Relaxed surfaces of Cr2WO6 (P42/mnm)

Miller indices refer to the conventional cell with roughly a = 4.6 Å, c = 8.9 Å. A slab's termination, or an adsorbate's site, needn't be the most stable one. Unless it was free, the lattice is the bulk crystal's, which may come from another functional.

A (110) slab with OH added as an adsorbate (12 Cr, 1 H, 37 O and 6 W atoms, net moment 1 μB), relaxed in r2SCAN+U with the first 15 atoms held:
56
Lattice="6.4873 0 0 0 8.8923 0 0 0 25.1062" pbc="T T F"
O 6.48 0.003 6.108
O 3.239 2.971 6.821
O 3.234 5.926 6.821
W 6.48 0.003 7.819
W 3.236 4.449 7.841
O 1.256 4.449 7.918
O 5.218 4.449 7.918
O 1.279 1.459 8.016
O 5.192 1.459 8.014
O 1.281 7.439 8.013
O 5.194 7.439 8.016
Cr 3.237 1.599 8.214
Cr 6.48 2.968 8.163
Cr 6.48 5.929 8.163
Cr 3.237 7.299 8.214
O 3.236 0.001 9.331
O 3.237 3.089 9.337
O 3.237 5.81 9.337
O 6.482 3.038 10.038
O 6.478 5.877 10.04
O 6.48 8.882 9.991
W 3.236 0.005 11.291
O 1.983 1.43 11.29
O 4.489 1.429 11.29
Cr 6.481 1.409 11.272
Cr 3.238 3 11.294
O 1.914 4.451 11.308
O 4.56 4.451 11.308
W 6.481 4.484 11.344
Cr 3.237 5.897 11.293
O 1.984 7.469 11.302
O 4.491 7.469 11.302
Cr 6.48 7.496 11.305
O 6.48 0.016 12.603
O 6.483 3.003 12.553
O 6.478 5.851 12.621
O 3.237 5.796 13.242
O 3.236 0.011 13.265
O 3.237 3.072 13.257
Cr 3.235 7.287 14.347
Cr 3.237 1.597 14.394
Cr 6.481 2.975 14.423
O 1.275 7.421 14.487
O 5.195 7.428 14.495
O 1.278 1.454 14.59
O 5.194 1.454 14.595
O 1.263 4.438 14.633
O 5.214 4.443 14.626
W 6.48 0.006 14.695
W 3.236 4.447 14.744
Cr 6.481 5.934 14.661
O 3.244 2.974 15.774
O 3.235 5.931 15.752
O 6.485 5.975 16.422
O 0 8.736 16.421
H 6.464 6.9 16.755

A (110) slab with O added as an adsorbate (12 Cr, 37 O and 6 W atoms, net moment 2 μB), relaxed in r2SCAN+U with the first 15 atoms held:
55
Lattice="6.4873 0 0 0 8.8923 0 0 0 25.1062" pbc="T T F"
O 6.48 0.003 6.108
O 3.239 2.971 6.821
O 3.234 5.926 6.821
W 6.48 0.003 7.819
W 3.236 4.449 7.841
O 1.256 4.449 7.918
O 5.218 4.449 7.918
O 1.279 1.459 8.016
O 5.192 1.459 8.014
O 1.281 7.439 8.013
O 5.194 7.439 8.016
Cr 3.237 1.599 8.214
Cr 6.48 2.968 8.163
Cr 6.48 5.929 8.163
Cr 3.237 7.299 8.214
O 3.237 0.004 9.34
O 3.236 3.085 9.339
O 3.237 5.812 9.337
O 6.481 0.008 9.99
O 6.482 3.013 10.032
O 6.479 5.864 10.037
W 3.237 0.004 11.288
O 1.983 1.429 11.308
O 4.49 1.429 11.307
Cr 6.481 1.401 11.299
Cr 3.236 3.004 11.293
O 1.919 4.449 11.305
O 4.554 4.449 11.306
Cr 3.236 5.895 11.286
O 1.986 7.472 11.307
O 4.489 7.471 11.308
Cr 6.48 7.482 11.268
W 6.48 4.389 11.359
O 6.484 3.046 12.596
O 6.477 5.89 12.555
O 6.481 8.885 12.612
O 3.236 0.016 13.29
O 3.236 3.102 13.254
O 3.235 5.804 13.261
Cr 3.237 1.623 14.371
Cr 6.48 5.921 14.413
Cr 3.237 7.301 14.376
O 1.254 1.529 14.537
O 5.219 1.527 14.536
O 1.284 7.438 14.57
O 5.189 7.439 14.567
O 1.24 4.421 14.655
W 3.238 4.445 14.739
O 5.23 4.424 14.656
W 6.481 8.881 14.694
Cr 6.48 2.958 14.894
O 3.242 2.979 15.773
O 3.232 5.921 15.763
O 6.479 0.052 16.408
O 6.479 2.906 16.437

A (110) slab with O2H added as an adsorbate (12 Cr, 1 H, 38 O and 6 W atoms, net moment 1 μB), relaxed in r2SCAN+U with the first 15 atoms held:
57
Lattice="6.4873 0 0 0 8.8923 0 0 0 25.1062" pbc="T T F"
O 6.48 0.003 6.108
O 3.239 2.971 6.821
O 3.234 5.926 6.821
W 6.48 0.003 7.819
W 3.236 4.449 7.841
O 1.256 4.449 7.918
O 5.218 4.449 7.918
O 1.279 1.459 8.016
O 5.192 1.459 8.014
O 1.281 7.439 8.013
O 5.194 7.439 8.016
Cr 3.237 1.599 8.214
Cr 6.48 2.968 8.163
Cr 6.48 5.929 8.163
Cr 3.237 7.299 8.214
O 3.236 0.004 9.333
O 3.236 3.088 9.34
O 3.236 5.809 9.337
O 6.479 0.007 9.99
O 6.481 3.017 10.036
O 6.477 5.865 10.039
W 3.235 0.003 11.293
O 1.977 1.429 11.299
O 4.491 1.428 11.299
Cr 6.479 1.415 11.276
Cr 3.235 3.003 11.305
O 1.913 4.449 11.313
O 4.557 4.449 11.313
Cr 3.234 5.897 11.295
O 1.979 7.472 11.292
O 4.492 7.472 11.294
Cr 6.478 7.474 11.257
W 6.478 4.409 11.363
O 6.478 0.004 12.624
O 6.481 3.027 12.594
O 6.475 5.895 12.554
O 3.234 0.003 13.261
O 3.235 3.083 13.261
O 3.234 5.827 13.255
Cr 3.233 1.601 14.386
Cr 6.477 5.911 14.43
Cr 3.233 7.303 14.387
O 1.283 1.413 14.571
O 5.182 1.414 14.573
O 1.274 4.483 14.642
O 5.194 4.483 14.643
O 1.271 7.441 14.559
O 5.197 7.441 14.558
W 6.477 8.884 14.602
Cr 6.478 2.974 14.665
W 3.234 4.462 14.756
O 3.236 2.977 15.768
O 3.23 5.946 15.775
O 6.476 0.009 16.45
O 6.479 3.209 16.581
H 6.479 0.9 16.959
O 6.481 2.291 17.489

A (110) slab with O2H added as an adsorbate (12 Cr, 1 H, 38 O and 6 W atoms, net moment 1 μB), relaxed in r2SCAN+U with the first 15 atoms held:
57
Lattice="6.4873 0 0 0 8.8923 0 0 0 25.1062" pbc="T T F"
O 6.48 0.003 6.108
O 3.239 2.971 6.821
O 3.234 5.926 6.821
W 6.48 0.003 7.819
W 3.236 4.449 7.841
O 1.256 4.449 7.918
O 5.218 4.449 7.918
O 1.279 1.459 8.016
O 5.192 1.459 8.014
O 1.281 7.439 8.013
O 5.194 7.439 8.016
Cr 3.237 1.599 8.214
Cr 6.48 2.968 8.163
Cr 6.48 5.929 8.163
Cr 3.237 7.299 8.214
O 3.237 0.004 9.33
O 3.237 3.088 9.338
O 3.237 5.808 9.337
O 6.481 0.017 9.992
O 6.482 3.023 10.04
O 6.478 5.857 10.037
W 3.236 0.003 11.295
O 1.982 1.431 11.3
O 4.49 1.431 11.3
Cr 6.48 1.396 11.311
Cr 3.237 2.999 11.296
O 1.912 4.444 11.31
O 4.56 4.444 11.31
W 6.48 4.425 11.33
Cr 3.236 5.9 11.294
O 1.985 7.469 11.291
O 4.489 7.469 11.291
Cr 6.48 7.499 11.285
O 6.482 3.033 12.615
O 6.478 5.892 12.55
O 6.481 8.883 12.604
O 3.236 3.093 13.25
O 3.236 0.007 13.264
O 3.236 5.828 13.251
Cr 3.237 1.609 14.372
Cr 6.482 5.953 14.418
Cr 3.237 7.31 14.384
O 1.281 1.465 14.548
O 5.19 1.46 14.551
Cr 6.481 3.001 14.581
O 1.266 4.474 14.623
O 5.208 4.476 14.615
O 1.284 7.449 14.581
O 5.193 7.449 14.581
W 3.238 4.463 14.734
W 6.48 0.022 14.756
O 3.243 2.99 15.767
O 3.236 5.93 15.775
O 6.486 0.02 16.472
O 6.451 2.954 16.462
O 6.479 4.184 17.054
H 6.421 3.951 17.996

A (110) slab with OH added as an adsorbate (12 Cr, 1 H, 37 O and 6 W atoms, net moment 1 μB), relaxed in r2SCAN+U with the first 15 atoms held:
56
Lattice="6.4873 0 0 0 8.8923 0 0 0 25.1062" pbc="T T F"
O 6.48 0.003 6.108
O 3.239 2.971 6.821
O 3.234 5.926 6.821
W 6.48 0.003 7.819
W 3.236 4.449 7.841
O 1.256 4.449 7.918
O 5.218 4.449 7.918
O 1.279 1.459 8.016
O 5.192 1.459 8.014
O 1.281 7.439 8.013
O 5.194 7.439 8.016
Cr 3.237 1.599 8.214
Cr 6.48 2.968 8.163
Cr 6.48 5.929 8.163
Cr 3.237 7.299 8.214
O 3.237 0.003 9.307
O 3.236 3.096 9.344
O 3.234 5.822 9.362
O 6.487 3.034 10.029
O 6.482 5.863 10.026
O 6.485 8.891 9.977
W 3.241 0.014 11.299
O 1.985 1.433 11.282
O 4.494 1.435 11.272
Cr 6.484 1.387 11.285
Cr 3.24 3.004 11.325
O 1.923 4.466 11.331
O 4.554 4.466 11.318
W 6.484 4.452 11.299
Cr 3.243 5.923 11.338
O 1.992 7.459 11.267
O 4.492 7.458 11.259
Cr 6.484 7.503 11.284
O 6.474 3.013 12.539
O 6.471 5.874 12.554
O 6.478 8.887 12.591
O 3.244 5.923 13.226
O 3.254 8.874 13.209
O 3.251 3.046 13.304
Cr 6.482 2.941 14.403
Cr 0 5.908 14.424
O 1.256 1.449 14.539
Cr 3.23 1.444 14.531
Cr 3.234 7.334 14.453
O 1.276 7.395 14.503
O 5.223 1.434 14.609
O 1.268 4.423 14.626
O 5.204 4.428 14.647
O 5.214 7.408 14.56
W 3.24 4.326 14.773
W 6.483 8.874 14.772
O 3.218 5.865 15.72
O 3.237 8.795 15.755
O 3.224 2.946 15.882
O 0.14 8.818 16.479
H 2.611 8.759 16.488

A (110) slab with O added as an adsorbate (12 Cr, 37 O and 6 W atoms), relaxed in r2SCAN+U with the first 15 atoms held:
55
Lattice="6.4873 0 0 0 8.8923 0 0 0 25.1062" pbc="T T F"
O 6.48 0.003 6.108
O 3.239 2.971 6.821
O 3.234 5.926 6.821
W 6.48 0.003 7.819
W 3.236 4.449 7.841
O 1.256 4.449 7.918
O 5.218 4.449 7.918
O 1.279 1.459 8.016
O 5.192 1.459 8.014
O 1.281 7.439 8.013
O 5.194 7.439 8.016
Cr 3.237 1.599 8.214
Cr 6.48 2.968 8.163
Cr 6.48 5.929 8.163
Cr 3.237 7.299 8.214
O 3.237 0.005 9.312
O 3.236 3.093 9.343
O 3.237 5.808 9.346
O 6.481 0.01 9.989
O 6.482 2.987 10.043
O 6.478 5.849 10.029
O 1.95 1.44 11.241
O 4.52 1.439 11.242
Cr 6.481 7.474 11.246
Cr 6.484 1.36 11.294
Cr 3.236 2.999 11.342
O 1.908 4.444 11.332
O 4.564 4.444 11.331
W 6.479 4.434 11.327
O 1.974 7.477 11.269
O 4.5 7.476 11.27
W 3.24 8.883 11.303
Cr 3.235 5.901 11.354
O 6.482 0.093 12.504
O 6.483 2.979 12.548
O 6.478 5.883 12.536
O 3.235 0.042 13.18
O 3.235 3.063 13.291
O 3.234 5.913 13.29
Cr 6.481 2.965 14.436
Cr 6.482 5.934 14.415
Cr 3.237 1.491 14.545
O 1.244 7.464 14.535
O 5.232 7.466 14.525
O 1.244 1.439 14.631
O 5.228 1.442 14.631
O 1.248 4.455 14.649
O 5.226 4.456 14.639
Cr 3.234 7.467 14.575
W 3.237 4.452 14.738
W 6.479 0.006 14.955
O 3.238 8.776 15.695
O 3.243 3.016 15.808
O 3.238 5.933 15.771
O 6.474 8.826 16.642

A (110) slab with O added as an adsorbate (12 Cr, 37 O and 6 W atoms, net moment 2 μB), relaxed in r2SCAN+U with the first 15 atoms held:
55
Lattice="6.4873 0 0 0 8.8923 0 0 0 25.1062" pbc="T T F"
O 6.48 0.003 6.108
O 3.239 2.971 6.821
O 3.234 5.926 6.821
W 6.48 0.003 7.819
W 3.236 4.449 7.841
O 1.256 4.449 7.918
O 5.218 4.449 7.918
O 1.279 1.459 8.016
O 5.192 1.459 8.014
O 1.281 7.439 8.013
O 5.194 7.439 8.016
Cr 3.237 1.599 8.214
Cr 6.48 2.968 8.163
Cr 6.48 5.929 8.163
Cr 3.237 7.299 8.214
O 3.236 0.006 9.309
O 3.236 3.092 9.346
O 3.236 5.81 9.355
O 6.479 0.003 9.981
O 6.482 3.031 10.034
O 6.477 5.859 10.029
O 1.984 1.432 11.294
O 4.484 1.432 11.295
Cr 6.479 1.381 11.298
Cr 3.235 3.001 11.311
W 6.479 4.449 11.299
O 1.918 4.463 11.341
O 4.552 4.462 11.341
Cr 3.236 5.926 11.341
O 1.978 7.466 11.252
O 4.495 7.466 11.253
Cr 6.479 7.503 11.287
W 3.235 8.888 11.292
O 6.482 3.012 12.553
O 6.477 5.874 12.555
O 6.478 8.878 12.604
O 3.234 8.827 13.213
O 3.234 3.06 13.3
O 3.234 6.021 13.281
Cr 6.479 2.934 14.413
Cr 6.477 5.9 14.42
Cr 3.234 1.434 14.476
O 1.258 1.435 14.57
O 5.21 1.437 14.572
O 1.273 4.424 14.648
O 5.194 4.424 14.642
O 1.258 7.38 14.58
Cr 3.229 7.35 14.623
O 5.211 7.382 14.579
W 3.233 4.333 14.748
W 6.475 8.869 14.794
O 3.231 8.68 15.606
O 3.231 5.899 15.74
O 3.238 2.953 15.844
O 6.476 8.867 16.498

A (110) slab with O added as an adsorbate (12 Cr, 37 O and 6 W atoms), relaxed in r2SCAN+U with the first 15 atoms held:
55
Lattice="6.4873 0 0 0 8.8923 0 0 0 25.1062" pbc="T T F"
O 6.48 0.003 6.108
O 3.239 2.971 6.821
O 3.234 5.926 6.821
W 6.48 0.003 7.819
W 3.236 4.449 7.841
O 1.256 4.449 7.918
O 5.218 4.449 7.918
O 1.279 1.459 8.016
O 5.192 1.459 8.014
O 1.281 7.439 8.013
O 5.194 7.439 8.016
Cr 3.237 1.599 8.214
Cr 6.48 2.968 8.163
Cr 6.48 5.929 8.163
Cr 3.237 7.299 8.214
O 3.236 0.002 9.302
O 3.237 3.097 9.346
O 3.236 5.824 9.366
O 6.482 3.041 10.028
O 6.477 5.862 10.025
O 6.48 8.889 9.972
W 3.235 0.02 11.287
O 1.979 1.435 11.269
O 4.49 1.434 11.268
Cr 6.479 1.387 11.28
Cr 3.236 3.003 11.335
O 1.922 4.469 11.33
O 4.55 4.469 11.33
W 6.48 4.456 11.302
Cr 3.236 5.925 11.347
O 1.989 7.457 11.258
O 4.484 7.458 11.259
Cr 6.479 7.503 11.281
O 6.482 3.012 12.533
O 6.477 5.878 12.558
O 6.479 8.887 12.578
O 3.234 5.924 13.214
O 3.235 8.878 13.196
O 3.236 3.018 13.311
Cr 6.48 2.948 14.395
Cr 6.48 5.909 14.431
O 1.268 1.451 14.528
O 5.203 1.452 14.529
Cr 3.233 7.349 14.452
Cr 3.234 1.357 14.589
O 1.267 4.419 14.626
O 5.204 4.419 14.627
O 1.263 7.411 14.557
O 5.209 7.41 14.551
W 3.237 4.297 14.779
W 6.474 8.875 14.773
O 3.239 0.016 15.662
O 3.231 5.849 15.698
O 3.236 2.916 15.888
O 6.478 0.013 16.474

A (110) slab with O2H added as an adsorbate (12 Cr, 1 H, 38 O and 6 W atoms, net moment 1 μB), relaxed in r2SCAN+U with the first 15 atoms held:
57
Lattice="6.4873 0 0 0 8.8923 0 0 0 25.1062" pbc="T T F"
O 6.48 0.003 6.108
O 3.239 2.971 6.821
O 3.234 5.926 6.821
W 6.48 0.003 7.819
W 3.236 4.449 7.841
O 1.256 4.449 7.918
O 5.218 4.449 7.918
O 1.279 1.459 8.016
O 5.192 1.459 8.014
O 1.281 7.439 8.013
O 5.194 7.439 8.016
Cr 3.237 1.599 8.214
Cr 6.48 2.968 8.163
Cr 6.48 5.929 8.163
Cr 3.237 7.299 8.214
O 3.237 0.003 9.344
O 3.242 3.091 9.339
O 3.241 5.813 9.349
O 6.47 0.001 9.983
O 6.471 3.025 10.029
O 6.465 5.874 10.028
W 3.223 0.001 11.341
O 1.973 1.428 11.293
O 4.481 1.424 11.321
Cr 6.472 1.391 11.285
Cr 3.227 2.996 11.303
O 1.914 4.46 11.296
O 4.556 4.454 11.334
W 6.48 4.451 11.291
Cr 3.237 5.915 11.325
O 1.975 7.467 11.284
O 4.487 7.473 11.306
Cr 6.473 7.503 11.285
O 0.016 3.014 12.537
O 0.007 5.877 12.546
O 6.484 0 12.606
O 3.176 3.045 13.257
O 3.192 5.92 13.267
O 3.19 8.865 13.304
Cr 6.469 2.958 14.396
Cr 6.447 5.911 14.409
Cr 3.22 1.542 14.498
O 5.189 1.48 14.469
Cr 3.186 7.312 14.548
O 5.169 7.396 14.465
O 1.239 1.432 14.641
O 1.237 4.437 14.644
O 5.189 4.435 14.585
O 1.231 7.421 14.602
W 3.209 4.388 14.704
W 6.425 8.885 14.721
O 3.262 3.006 15.819
O 3.209 5.827 15.769
O 3.294 8.088 16.231
O 3.413 0.597 16.296
O 6.174 0.008 16.433
H 4.313 0.706 16.685

A (110) slab with O2H added as an adsorbate (12 Cr, 1 H, 38 O and 6 W atoms, net moment 1 μB), relaxed in r2SCAN+U with the first 15 atoms held:
57
Lattice="6.4873 0 0 0 8.8923 0 0 0 25.1062" pbc="T T F"
O 6.48 0.003 6.108
O 3.239 2.971 6.821
O 3.234 5.926 6.821
W 6.48 0.003 7.819
W 3.236 4.449 7.841
O 1.256 4.449 7.918
O 5.218 4.449 7.918
O 1.279 1.459 8.016
O 5.192 1.459 8.014
O 1.281 7.439 8.013
O 5.194 7.439 8.016
Cr 3.237 1.599 8.214
Cr 6.48 2.968 8.163
Cr 6.48 5.929 8.163
Cr 3.237 7.299 8.214
O 3.234 0.001 9.32
O 3.232 3.09 9.343
O 3.233 5.805 9.342
O 0.007 3.044 10.029
O 0.003 5.91 10.044
O 0.001 8.888 9.99
Cr 6.483 1.423 11.246
O 4.527 7.457 11.234
W 3.24 0.012 11.318
O 1.979 1.421 11.292
O 4.503 1.424 11.265
Cr 3.247 3.003 11.335
O 1.913 4.455 11.337
O 4.571 4.455 11.305
W 6.486 4.462 11.328
Cr 3.246 5.899 11.338
O 1.96 7.462 11.261
Cr 6.477 7.54 11.299
O 6.47 3.01 12.539
O 6.463 5.912 12.547
O 6.467 8.805 12.506
O 3.279 8.854 13.199
O 3.283 3.037 13.274
O 3.281 5.837 13.282
Cr 0.004 2.941 14.421
Cr 0.005 5.918 14.436
O 1.262 1.42 14.505
Cr 3.271 1.489 14.525
Cr 3.269 7.365 14.544
O 1.26 4.428 14.621
O 1.269 7.423 14.559
O 5.261 1.398 14.655
W 3.254 4.429 14.727
O 5.244 4.428 14.679
O 5.261 7.454 14.694
W 0.065 8.873 14.983
O 3.232 2.974 15.79
O 3.231 5.873 15.802
O 3.092 8.883 15.782
O 0.214 0.012 16.67
O 3.844 8.878 16.998
H 3.122 0.044 17.642

A (110) slab with O2H added as an adsorbate (12 Cr, 1 H, 38 O and 6 W atoms, net moment 1 μB), relaxed in r2SCAN+U with the first 15 atoms held:
57
Lattice="6.4873 0 0 0 8.8923 0 0 0 25.1062" pbc="T T F"
O 6.48 0.003 6.108
O 3.239 2.971 6.821
O 3.234 5.926 6.821
W 6.48 0.003 7.819
W 3.236 4.449 7.841
O 1.256 4.449 7.918
O 5.218 4.449 7.918
O 1.279 1.459 8.016
O 5.192 1.459 8.014
O 1.281 7.439 8.013
O 5.194 7.439 8.016
Cr 3.237 1.599 8.214
Cr 6.48 2.968 8.163
Cr 6.48 5.929 8.163
Cr 3.237 7.299 8.214
O 3.236 0.004 9.314
O 3.238 3.094 9.344
O 3.239 5.818 9.357
O 6.476 -0.001 9.98
O 6.478 3.029 10.03
O 6.473 5.865 10.027
W 3.231 0.01 11.303
O 1.977 1.434 11.281
O 4.487 1.431 11.291
Cr 6.476 1.388 11.285
Cr 3.234 3.003 11.323
W 6.478 4.45 11.299
O 1.917 4.462 11.317
O 4.553 4.462 11.331
Cr 3.231 5.919 11.331
O 1.98 7.462 11.264
O 4.486 7.464 11.274
Cr 6.476 7.501 11.283
O 0.004 3.013 12.543
O 6.486 5.872 12.554
O 6.481 8.886 12.6
O 3.226 5.922 13.239
O 3.215 8.872 13.223
O 3.22 3.054 13.302
Cr 6.474 2.946 14.407
Cr 6.468 5.904 14.423
Cr 3.241 1.467 14.524
O 5.213 1.45 14.54
Cr 3.237 7.32 14.458
O 5.193 7.39 14.495
O 1.247 1.436 14.605
O 5.2 4.425 14.625
O 1.259 7.405 14.557
O 1.263 4.429 14.655
W 6.478 8.875 14.739
W 3.228 4.337 14.774
O 3.244 5.871 15.727
O 3.24 8.782 15.703
O 3.251 2.949 15.873
O 6.318 8.808 16.456
H 4.598 8.755 17.015
O 3.612 8.737 17.062

A (110) slab with O2H added as an adsorbate (12 Cr, 1 H, 38 O and 6 W atoms, net moment 1 μB), relaxed in r2SCAN+U with the first 15 atoms held:
57
Lattice="6.4873 0 0 0 8.8923 0 0 0 25.1062" pbc="T T F"
O 6.48 0.003 6.108
O 3.239 2.971 6.821
O 3.234 5.926 6.821
W 6.48 0.003 7.819
W 3.236 4.449 7.841
O 1.256 4.449 7.918
O 5.218 4.449 7.918
O 1.279 1.459 8.016
O 5.192 1.459 8.014
O 1.281 7.439 8.013
O 5.194 7.439 8.016
Cr 3.237 1.599 8.214
Cr 6.48 2.968 8.163
Cr 6.48 5.929 8.163
Cr 3.237 7.299 8.214
O 3.237 0.003 9.344
O 3.243 3.09 9.339
O 3.243 5.812 9.348
O 6.468 0.001 9.985
O 6.469 3.024 10.029
O 6.463 5.874 10.028
W 3.221 0.001 11.342
O 1.971 1.427 11.29
O 4.479 1.424 11.323
Cr 6.47 1.393 11.284
Cr 3.225 2.996 11.305
O 1.913 4.461 11.292
O 4.556 4.453 11.337
W 6.48 4.451 11.292
Cr 3.237 5.914 11.325
O 1.974 7.467 11.281
O 4.487 7.473 11.307
Cr 6.472 7.501 11.284
O 0.025 3.015 12.536
O 0.009 5.877 12.546
O 0 0 12.609
O 3.161 3.043 13.257
O 3.181 5.92 13.266
O 3.183 8.864 13.303
O 5.191 1.488 14.427
Cr 6.467 2.962 14.395
Cr 6.435 5.912 14.41
Cr 3.229 1.54 14.504
Cr 3.182 7.314 14.548
O 5.16 7.397 14.457
O 1.23 4.441 14.65
O 5.182 4.434 14.576
O 1.217 7.424 14.617
O 1.241 1.427 14.656
W 3.2 4.387 14.704
W 6.426 8.891 14.703
O 3.261 3.006 15.818
O 3.203 5.827 15.767
O 3.274 8.093 16.224
O 3.501 0.586 16.286
O 6.093 0.041 16.411
H 4.454 0.601 16.597

A (110) slab with O2H added as an adsorbate (12 Cr, 1 H, 38 O and 6 W atoms, net moment 1 μB), relaxed in r2SCAN+U with the first 15 atoms held:
57
Lattice="6.4873 0 0 0 8.8923 0 0 0 25.1062" pbc="T T F"
O 6.48 0.003 6.108
O 3.239 2.971 6.821
O 3.234 5.926 6.821
W 6.48 0.003 7.819
W 3.236 4.449 7.841
O 1.256 4.449 7.918
O 5.218 4.449 7.918
O 1.279 1.459 8.016
O 5.192 1.459 8.014
O 1.281 7.439 8.013
O 5.194 7.439 8.016
Cr 3.237 1.599 8.214
Cr 6.48 2.968 8.163
Cr 6.48 5.929 8.163
Cr 3.237 7.299 8.214
O 3.238 0.003 9.343
O 3.243 3.09 9.34
O 3.243 5.812 9.348
O 6.467 0.001 9.985
O 6.468 3.023 10.029
O 6.463 5.875 10.028
W 3.221 0.001 11.342
O 1.97 1.427 11.288
O 4.479 1.424 11.323
Cr 6.469 1.395 11.283
Cr 3.224 2.996 11.305
O 1.913 4.461 11.289
O 4.556 4.452 11.339
W 6.48 4.451 11.292
Cr 3.237 5.914 11.325
O 1.973 7.467 11.28
O 4.487 7.473 11.308
Cr 6.471 7.499 11.282
O 0.029 3.016 12.536
O 0.01 5.877 12.546
O 0 -0.001 12.609
O 3.156 3.043 13.257
O 3.175 5.917 13.265
O 3.181 8.864 13.301
O 5.192 1.491 14.409
Cr 6.464 2.963 14.396
Cr 6.429 5.911 14.41
O 5.157 7.395 14.45
Cr 3.235 1.539 14.507
Cr 3.184 7.315 14.548
O 5.18 4.432 14.574
O 1.212 7.425 14.62
W 6.429 0 14.69
O 1.242 1.423 14.661
O 1.226 4.442 14.656
W 3.194 4.388 14.703
O 3.259 3.007 15.817
O 3.204 5.828 15.765
O 3.264 8.099 16.218
O 3.538 0.582 16.28
O 6.059 0.049 16.396
H 4.515 0.555 16.558

A (110) slab (12 Cr, 36 O and 6 W atoms), relaxed in r2SCAN+U with the first 15 atoms held:
54
Lattice="6.4873 0 0 0 8.8923 0 0 0 25.1062" pbc="T T F"
O 6.48 0.003 6.108
O 3.239 2.971 6.821
O 3.234 5.926 6.821
W 6.48 0.003 7.819
W 3.236 4.449 7.841
O 1.256 4.449 7.918
O 5.218 4.449 7.918
O 1.279 1.459 8.016
O 5.192 1.459 8.014
O 1.281 7.439 8.013
O 5.194 7.439 8.016
Cr 3.237 1.599 8.214
Cr 6.48 2.968 8.163
Cr 6.48 5.929 8.163
Cr 3.237 7.299 8.214
O 3.236 0.003 9.334
O 3.237 3.088 9.34
O 3.237 5.81 9.339
O 6.48 0.003 9.991
O 6.482 3.026 10.036
O 6.478 5.872 10.036
W 3.236 0.003 11.303
O 1.983 1.431 11.303
O 4.489 1.43 11.303
Cr 6.48 1.39 11.303
Cr 3.237 2.999 11.303
O 1.913 4.449 11.303
O 4.561 4.449 11.303
W 6.481 4.449 11.303
Cr 3.236 5.899 11.303
O 1.985 7.467 11.303
O 4.49 7.468 11.303
Cr 6.479 7.508 11.303
O 6.48 0.003 12.615
O 6.482 3.025 12.57
O 6.478 5.873 12.57
O 3.236 0.003 13.272
O 3.237 3.088 13.267
O 3.237 5.81 13.267
Cr 3.236 1.599 14.392
Cr 6.48 2.969 14.442
Cr 6.48 5.929 14.443
Cr 3.236 7.299 14.393
O 1.279 1.458 14.59
O 5.192 1.459 14.592
O 1.281 7.439 14.594
O 5.194 7.439 14.59
O 1.256 4.449 14.688
O 5.218 4.449 14.688
W 6.479 0.003 14.789
W 3.237 4.449 14.766
O 3.239 2.971 15.786
O 3.234 5.926 15.786
O 6.48 0.003 16.499
